Relaxed crystal structures

Y3CuO (Cmcm), relaxed in r2SCAN:
{"group": "Cmcm", "cell": {"a": 3.594, "b": 12.058, "c": 9.406}, "sites": [["Y", "4c", 0, 0.0663, 0.25], ["Y", "8f", 0, 0.3713, 0.0639], ["Cu", "4c", 0, 0.751, 0.25], ["O", "4a", 0, 0, 0]]}

Y2AsO (Pmmn), relaxed in r2SCAN:
{"group": "Pmmn", "origin": 2, "cell": {"a": 3.858, "b": 4.171, "c": 10.424}, "sites": [["Y", "2a", 0.25, 0.25, 0.106], ["Y", "2b", 0.25, 0.75, 0.4026], ["As", "2a", 0.25, 0.25, 0.8239], ["O", "2a", 0.25, 0.25, 0.4822]]}

Y2AsO (R-3m), relaxed in r2SCAN:
{"group": "R-3m", "cell": {"a": 3.783, "c": 18.292}, "sites": [["Y", "6c", 0, 0, 0.261], ["As", "3b", 0, 0, 0.5], ["O", "3a", 0, 0, 0]]}

Y6TaO12 (R-3), relaxed in r2SCAN:
{"group": "R-3", "cell": {"a": 9.784, "c": 9.303}, "sites": [["Y", "18f", 0.049, 0.2601, 0.6499], ["Ta", "3a", 0, 0, 0], ["O", "18f", 0.0361, 0.223, 0.4004], ["O", "18f", 0.0397, 0.1917, 0.8888]]}

Y3GaO (Cmcm), relaxed in r2SCAN:
{"group": "Cmcm", "cell": {"a": 3.669, "b": 12.217, "c": 9.404}, "sites": [["Y", "4c", 0, 0.0533, 0.25], ["Y", "8f", 0, 0.3714, 0.0498], ["Ga", "4c", 0, 0.7472, 0.25], ["O", "4a", 0, 0, 0]]}

Y3GaO (Pnma), relaxed in r2SCAN:
{"group": "Pnma", "cell": {"a": 6.983, "b": 9.517, "c": 6.395}, "sites": [["Y", "4c", 0.4829, 0.25, 0.0982], ["Y", "8d", 0.3099, 0.0439, 0.6814], ["Ga", "4c", 0.09, 0.25, 0.9547], ["O", "4b", 0, 0, 0.5]]}
